Relaxed point defects in Ag2CdSnTe3S (Cm)

Each is one defect in a periodic cell, named by the atoms that it adds and removes. Nearby atoms may have rearranged, and its site needn't be the most stable one. Unless it was free, the lattice is the bulk crystal's, which may come from another functional.

One interstitial O atom (Ag12Cd6OS6Sn6Te18, charge -2), loosely relaxed in r2SCAN+rVV10:
49
Lattice="4.2886 8.9203 -6.316 4.4285 8.9203 6.3143 8.7171 -8.9203 -0.0017" pbc="T T T"
S 8.652 4.48 -4.802
S 13.023 0.039 -4.748
Sn 10.985 -0.016 -3.371
Cd 10.771 4.369 -3.325
Sn 6.658 4.488 -3.32
Cd 6.435 9.03 -3.216
Te 6.559 11.457 -1.864
Te 10.842 -2.213 -1.754
Te 2.154 2.232 -1.654
Te 6.467 2.239 -1.69
Te 10.798 6.69 -1.663
Te 6.715 -2.32 -1.624
Te 10.825 2.12 -1.593
Te 6.298 6.662 -1.618
Te 10.83 11.106 -1.613
Te 15.235 6.642 -1.368
Ag 8.531 -7.068 -0.174
Ag 13.141 2.621 -0.166
Ag 4.429 -2.498 -0.1
Ag 8.532 6.981 -0.074
Ag 13.108 11.479 -0.083
Ag 8.529 10.867 -0.036
Ag 8.577 2.039 0.063
Ag 4.306 2.355 0.07
Ag 12.906 6.509 0.105
Ag 8.798 15.864 0.124
Ag 4.161 6.606 0.221
Ag 8.861 -2.113 0.293
Te 8.684 -4.708 1.289
Te 8.847 4.526 1.291
Te 13.184 9.023 1.273
Te 4.662 9.128 1.254
Te 8.899 13.332 1.273
Te 4.414 -0.091 1.354
S 8.583 0.037 1.539
S 4.465 4.382 1.492
S 13.03 4.466 1.53
S 8.768 8.917 1.533
O 10.973 -2.281 1.582
Sn 11.059 -3.967 2.693
Cd 10.922 -0.414 2.778
Cd 6.532 4.411 2.948
Cd 15.256 4.459 2.87
Sn 6.65 0 3.003
Sn 11.051 4.404 2.996
Cd 10.918 8.842 2.98
Sn 6.776 8.954 2.98
Te 10.854 2.05 4.411
Te 6.616 6.721 4.627

One interstitial O atom (Ag12Cd6OS6Sn6Te18), relaxed in r2SCAN+rVV10:
49
Lattice="4.2886 8.9203 -6.316 4.4285 8.9203 6.3143 8.7171 -8.9203 -0.0017" pbc="T T T"
S 8.693 4.492 -4.835
S 4.419 9.139 -4.695
Sn 11.087 0.042 -3.357
Sn 6.695 4.492 -3.393
Cd 10.878 4.466 -3.43
Cd 6.589 8.937 -3.307
Te 2.141 2.215 -1.754
Te 6.638 2.227 -1.815
Te 6.523 -2.167 -1.723
Te 10.912 -2.189 -1.732
Te 10.868 2.24 -1.7
Te 6.523 6.651 -1.673
Te 10.862 6.724 -1.712
Te 10.876 11.143 -1.698
Te 6.509 11.206 -1.626
Te 15.237 6.985 -1.428
Ag 4.402 2.236 -0.236
Ag 4.284 -2.488 -0.103
Ag 8.708 -1.852 -0.093
Ag 8.708 -6.782 0.006
Ag 8.691 2.064 0.031
Ag 12.986 2.372 0.05
Ag 4.317 6.347 -0.002
Ag 12.965 6.32 -0.007
Ag 8.688 6.976 -0.007
Ag 8.703 10.968 0.021
Ag 13.009 11.401 0.019
Ag 8.711 16.067 0.167
Te 13.35 8.889 1.181
Te 8.918 13.481 1.215
Te 8.941 -4.301 1.274
Te 4.539 -0.067 1.276
S 4.498 4.22 1.281
Te 8.875 4.527 1.3
Te 4.473 8.826 1.296
S 8.757 0.062 1.515
S 13.083 4.398 1.526
S 8.716 8.959 1.499
Sn 2.545 4.205 2.742
Cd 10.978 8.919 2.773
Cd 6.498 4.476 2.891
Cd 6.597 13.4 2.859
Sn 6.762 0.019 2.956
Cd 10.901 0.131 2.98
Sn 11.095 4.52 2.975
Sn 6.718 8.894 2.952
O 3.247 5.812 3.647
Te 6.492 6.711 4.632
Te 10.945 2.378 4.673

One interstitial O atom (Ag12Cd6OS6Sn6Te18, charge -1, atomic moments summing to 0.8 μB), loosely relaxed in r2SCAN+rVV10:
49
Lattice="4.2886 8.9203 -6.316 4.4285 8.9203 6.3143 8.7171 -8.9203 -0.0017" pbc="T T T"
S 13.031 0.026 -4.77
S 8.6 4.493 -4.745
Sn 10.992 0.013 -3.403
Cd 10.722 4.384 -3.281
Sn 6.59 4.499 -3.298
Cd 6.416 9.057 -3.222
Te 10.852 -2.218 -1.803
Te 6.563 11.467 -1.845
Te 2.152 2.231 -1.666
Te 6.718 -2.278 -1.586
Te 10.836 2.112 -1.59
Te 6.49 2.277 -1.638
Te 6.314 6.696 -1.578
Te 10.778 6.701 -1.644
Te 10.851 11.096 -1.609
Te 15.214 6.678 -1.461
Ag 8.545 -7.079 -0.184
Ag 13.139 2.62 -0.15
Ag 4.427 -2.484 -0.049
Ag 8.553 6.97 -0.005
Ag 8.548 10.848 -0.046
Ag 13.11 11.504 -0.048
Ag 8.622 2.045 0.1
Ag 4.283 2.376 0.067
Ag 12.921 6.501 0.076
Ag 8.755 15.862 0.075
Ag 8.878 -2.194 0.242
Ag 4.143 6.56 0.185
Te 4.664 9.102 1.246
Te 8.895 13.335 1.245
Te 8.644 -4.725 1.326
Te 8.883 4.523 1.338
Te 13.185 9.016 1.263
O 10.955 -2.346 1.416
Te 4.405 -0.066 1.371
S 8.575 -0.007 1.502
S 4.479 4.393 1.509
S 13.033 4.475 1.531
S 8.778 8.933 1.567
Sn 11.048 -4.002 2.67
Cd 10.912 -0.419 2.68
Cd 15.264 4.428 2.834
Sn 6.656 -0.005 3.002
Cd 6.558 4.41 2.973
Sn 11.088 4.418 3.041
Sn 6.78 8.931 2.999
Cd 10.944 8.906 2.999
Te 10.849 2.061 4.429
Te 6.631 6.711 4.653
